Relaxed structures from a DFT study of the ligand transfer F* + HCl → Cl* + HF, which hands Cl to a top In atom (originally bonded to 3 O and 3 F) on fluorinated bixbyite In2O3(111), with 3.4 F per nm²

They can include metastable forms and reference structures, such as a clean host or a free molecule. Learned potentials proposed many of the starting structures, and made any amorphous part.

A slab (ClF12HIn48O66), relaxed in r2SCAN+rVV10 with the first 43 atoms held:
128
Lattice="14.3236 0 0 -7.1618 12.4046 0 0 0 25" pbc="T T F"
F 4.151 0.143 6.001
F 12.12 3.526 6
F 5.206 8.733 6
F -0.077 6.39 6.285
F 1.662 9.144 6.285
F -1.592 9.274 6.285
O 3.451 6.006 6.653
O -3.689 6.41 6.653
O 0.23 12.391 6.653
O 8.844 3.03 6.839
O 5.36 3.228 6.839
O 7.274 6.145 6.839
O 10.521 0.148 6.889
O 2.026 3.216 6.889
O 8.93 9.039 6.889
In -1.907 5.341 7.19
In 3.485 8.084 7.189
In -1.586 11.382 7.19
In 3.672 1.929 7.34
In 7.034 1.99 7.258
In 10.812 2.217 7.339
In 9.079 5.097 7.258
In 5.366 5.315 7.258
In 6.993 8.256 7.339
In -0.003 8.269 7.433
In 1.715 5.209 7.535
In -3.512 8.311 7.536
In 1.789 11.287 7.535
In 0.351 2.24 7.654
In -5.401 10.977 7.654
In 5.042 11.591 7.654
O 1.878 0.639 7.798
O 12.827 1.309 7.797
O 6.772 10.455 7.797
O -0.246 4.362 8.107
O 3.502 10.012 8.106
O -3.265 10.432 8.107
O 5.278 0.785 8.201
O 11.001 4.179 8.202
O 5.2 7.438 8.201
O -1.668 7.31 8.318
O 1.661 7.307 8.317
O -0.001 10.191 8.318
O 7.278 2.261 9.34
O 5.411 4.943 9.345
O 8.712 5.205 9.325
O 10.531 1.843 9.526
O 7.459 8.216 9.523
O 3.472 2.357 9.568
O 1.945 4.875 9.728
O -3.899 8.287 9.706
O 1.958 11.648 9.704
O 0.289 2.013 9.824
O -5.556 11.134 9.827
O 5.26 11.647 9.819
In 2.056 0.863 10.144
In 12.525 1.35 10.137
In 6.881 10.182 10.126
In 5.4 1.304 10.213
In 10.481 4.047 10.207
In 5.584 7.067 10.195
In -0.01 4.135 10.304
In -3.573 10.326 10.307
In 3.572 10.339 10.301
In 7.133 4.148 10.371
In 8.737 1.21 10.46
In 1.784 6.919 10.484
In 8.915 6.981 10.456
In -2.041 7.388 10.479
In 0.268 10.494 10.471
In 3.796 4.223 10.569
O -0.275 6.247 10.814
O 1.893 9.018 10.787
O -1.599 9.525 10.791
O -1.943 3.385 10.915
O 5.187 9.042 10.914
O -3.265 12.367 10.924
O 6.86 0.058 11.123
O 10.853 5.931 11.112
O 3.785 6.428 11.129
O 5.53 3.074 11.41
O 8.86 3.336 11.377
O 7.017 6.051 11.369
O 12.624 0.93 12.258
O 1.659 0.951 12.29
O 7.192 10.469 12.259
O 9.1 0.862 12.463
O 0.26 3.879 12.453
O 9.065 7.477 12.459
O -3.87 10.204 12.507
O 3.616 10.693 12.469
O 3.261 4.196 12.678
O -1.83 7.609 12.837
O 0.379 10.218 12.81
O 1.544 6.96 12.874
In -0.294 5.99 13.014
In 2.116 9.113 12.969
In -1.753 9.671 12.981
In -1.703 3.035 13.085
In 5.401 9.453 13.075
In -3.651 12.327 13.089
In 7.141 12.376 13.118
In 7.323 0.013 13.322
In 3.686 6.197 13.3
In -3.632 6.338 13.314
In 10.826 0.186 13.415
In 1.846 2.837 13.448
In 7.358 6.299 13.448
In 8.77 9.293 13.444
In 8.962 2.96 13.458
In 5.245 3.179 13.504
O -2.001 5.031 13.72
O 3.839 8.239 13.73
O 5.567 5.247 13.832
O -1.771 11.609 13.755
O 7.052 2.121 13.883
O 9.014 5.051 13.872
O 3.676 1.826 13.966
O 10.889 2.246 13.993
O 6.948 8.317 13.985
F -0.069 1.772 14.278
F -5.551 11.403 14.298
F 5.497 11.456 14.287
F -4.1 8.145 14.631
F 1.952 11.893 14.617
Cl 1.087 4.269 15.425
F 3.228 6.001 15.499
H 2.461 5.382 15.601

A slab (ClF12HIn48O66), relaxed in r2SCAN+rVV10 with the first 43 atoms held:
128
Lattice="14.3236 0 0 -7.1618 12.4046 0 0 0 25" pbc="T T F"
F 4.151 0.143 6.001
F 12.12 3.526 6
F 5.206 8.733 6
F -0.077 6.39 6.285
F 1.662 9.144 6.285
F -1.592 9.274 6.285
O 3.451 6.006 6.653
O -3.689 6.41 6.653
O 0.23 12.391 6.653
O 8.844 3.03 6.839
O 5.36 3.228 6.839
O 7.274 6.145 6.839
O 10.521 0.148 6.889
O 2.026 3.216 6.889
O 8.93 9.039 6.889
In -1.907 5.341 7.19
In 3.485 8.084 7.189
In -1.586 11.382 7.19
In 3.672 1.929 7.34
In 7.034 1.99 7.258
In 10.812 2.217 7.339
In 9.079 5.097 7.258
In 5.366 5.315 7.258
In 6.993 8.256 7.339
In -0.003 8.269 7.433
In 1.715 5.209 7.535
In -3.512 8.311 7.536
In 1.789 11.287 7.535
In 0.351 2.24 7.654
In -5.401 10.977 7.654
In 5.042 11.591 7.654
O 1.878 0.639 7.798
O 12.827 1.309 7.797
O 6.772 10.455 7.797
O -0.246 4.362 8.107
O 3.502 10.012 8.106
O -3.265 10.432 8.107
O 5.278 0.785 8.201
O 11.001 4.179 8.202
O 5.2 7.438 8.201
O -1.668 7.31 8.318
O 1.661 7.307 8.317
O -0.001 10.191 8.318
O 7.312 2.247 9.328
O 5.446 4.947 9.33
O 8.72 5.212 9.329
O 10.552 1.847 9.533
O 3.479 2.34 9.538
O 7.445 8.218 9.534
O 1.935 4.873 9.706
O -3.912 8.291 9.709
O 1.969 11.644 9.707
O 0.294 2.019 9.835
O -5.561 11.138 9.834
O 5.261 11.646 9.83
In 12.535 1.352 10.147
In 2.059 0.869 10.155
In 5.422 1.29 10.207
In 10.499 4.052 10.21
In 5.561 7.064 10.209
In 6.879 10.183 10.151
In 0.005 4.137 10.316
In -3.584 10.331 10.312
In 3.573 10.336 10.312
In 7.161 4.137 10.366
In 8.757 1.206 10.464
In 3.822 4.216 10.471
In 1.782 6.921 10.471
In 8.897 6.983 10.465
In -2.061 7.397 10.471
In 0.271 10.489 10.472
O -0.295 6.25 10.789
O 1.893 9.025 10.788
O -1.61 9.535 10.793
O -1.923 3.395 10.932
O 5.181 9.039 10.933
O -3.259 12.371 10.922
O 6.876 0.047 11.127
O 10.841 5.936 11.126
O 3.759 6.423 11.128
O 5.599 3.046 11.377
O 8.888 3.329 11.379
O 6.996 6.035 11.379
O 12.634 0.947 12.279
O 1.664 0.956 12.31
O 7.17 10.475 12.296
O 9.124 0.844 12.462
O 0.267 3.932 12.517
O 3.324 4.08 12.471
O 9.028 7.481 12.465
O -3.898 10.232 12.529
O 3.625 10.658 12.515
O 1.487 6.971 12.828
O -1.873 7.628 12.828
O 0.377 10.208 12.823
In -0.35 6.028 12.975
In 2.109 9.083 12.975
In -1.764 9.689 12.978
In 14.305 -0.001 13.142
In -1.701 3.054 13.101
In 5.36 9.397 13.1
In -3.641 12.36 13.08
In 7.336 0.011 13.323
In 3.499 6.046 13.325
In 10.647 6.346 13.322
In 10.838 0.181 13.44
In 8.738 9.295 13.445
In 1.901 2.921 13.472
In 8.965 2.959 13.46
In 5.252 3.171 13.458
In 7.28 6.282 13.461
O -2.022 5.053 13.743
O 3.791 8.125 13.749
O -1.769 11.624 13.748
O 7.062 2.117 13.871
O 8.963 5.055 13.873
O 5.466 5.239 13.873
O 3.691 1.842 13.976
O 10.892 2.255 14.003
O 6.919 8.305 14.007
F -0.012 1.896 14.281
F 5.498 11.506 14.318
F -5.604 11.413 14.382
F 2.177 4.752 14.65
F -4.139 8.149 14.64
F 1.954 11.911 14.636
H 1.755 0.112 16.022
Cl 1.895 1.164 16.754

A slab (ClF11In48O66), relaxed in r2SCAN+rVV10 with the first 43 atoms held:
126
Lattice="14.3236 0 0 -7.1618 12.4046 0 0 0 25" pbc="T T F"
F 4.151 0.143 6.001
F 12.12 3.526 6
F 5.206 8.733 6
F -0.077 6.39 6.285
F 1.662 9.144 6.285
F -1.592 9.274 6.285
O 3.451 6.006 6.653
O -3.689 6.41 6.653
O 0.23 12.391 6.653
O 8.844 3.03 6.839
O 5.36 3.228 6.839
O 7.274 6.145 6.839
O 10.521 0.148 6.889
O 2.026 3.216 6.889
O 8.93 9.039 6.889
In -1.907 5.341 7.19
In 3.485 8.084 7.189
In -1.586 11.382 7.19
In 3.672 1.929 7.34
In 7.034 1.99 7.258
In 10.812 2.217 7.339
In 9.079 5.097 7.258
In 5.366 5.315 7.258
In 6.993 8.256 7.339
In -0.003 8.269 7.433
In 1.715 5.209 7.535
In -3.512 8.311 7.536
In 1.789 11.287 7.535
In 0.351 2.24 7.654
In -5.401 10.977 7.654
In 5.042 11.591 7.654
O 1.878 0.639 7.798
O 12.827 1.309 7.797
O 6.772 10.455 7.797
O -0.246 4.362 8.107
O 3.502 10.012 8.106
O -3.265 10.432 8.107
O 5.278 0.785 8.201
O 11.001 4.179 8.202
O 5.2 7.438 8.201
O -1.668 7.31 8.318
O 1.661 7.307 8.317
O -0.001 10.191 8.318
O 7.312 2.246 9.328
O 5.449 4.947 9.328
O 8.719 5.21 9.328
O 10.557 1.844 9.538
O 3.476 2.338 9.539
O 7.446 8.218 9.533
O 1.935 4.872 9.708
O -3.912 8.29 9.706
O 1.969 11.645 9.704
O 0.29 2.02 9.836
O -5.562 11.14 9.835
O 5.261 11.65 9.836
In 6.88 10.183 10.15
In 2.054 0.87 10.168
In 5.416 1.286 10.209
In 12.539 1.349 10.163
In 10.493 4.052 10.207
In 5.564 7.066 10.208
In 0.004 4.133 10.318
In -3.582 10.334 10.311
In 3.572 10.335 10.309
In 7.16 4.135 10.364
In 8.756 1.204 10.461
In 3.825 4.216 10.461
In 1.782 6.92 10.472
In 8.898 6.983 10.461
In -2.062 7.397 10.47
In 0.272 10.489 10.469
O -0.298 6.241 10.789
O 1.891 9.024 10.784
O -1.605 9.533 10.784
O -1.93 3.396 10.935
O 5.181 9.04 10.93
O -3.269 12.377 10.938
O 6.872 0.045 11.124
O 10.841 5.933 11.125
O 3.762 6.425 11.124
O 5.601 3.043 11.376
O 8.886 3.327 11.378
O 6.997 6.034 11.376
O 1.647 0.973 12.326
O 12.669 0.963 12.319
O 7.171 10.469 12.291
O 9.12 0.839 12.459
O 0.254 3.912 12.53
O 3.34 4.087 12.463
O 9.027 7.479 12.462
O -3.883 10.212 12.508
O 3.617 10.662 12.501
O 1.488 6.971 12.818
O -1.869 7.628 12.819
O 0.376 10.209 12.822
In -0.35 6.031 12.972
In 2.109 9.087 12.969
In -1.764 9.69 12.97
In -1.742 3.08 13.098
In 5.36 9.398 13.1
In -3.66 12.348 13.105
In 7.161 12.367 13.176
In 7.332 0.006 13.32
In 3.515 6.058 13.323
In 10.645 6.352 13.32
In 10.835 0.178 13.438
In 8.749 9.291 13.444
In 1.934 2.949 13.468
In 8.952 2.959 13.459
In 5.258 3.169 13.457
In 7.284 6.284 13.458
O 3.789 8.133 13.749
O -2.027 5.068 13.75
O -1.775 11.621 13.75
O 7.059 2.11 13.877
O 8.964 5.054 13.871
O 5.474 5.238 13.872
O 3.699 1.843 13.993
O 10.871 2.254 14.002
O 6.922 8.303 14.003
F -5.535 11.367 14.328
F 5.474 11.445 14.309
F 2.227 4.798 14.649
F -4.129 8.137 14.638
F 1.958 11.908 14.636
Cl 0.036 1.885 14.954
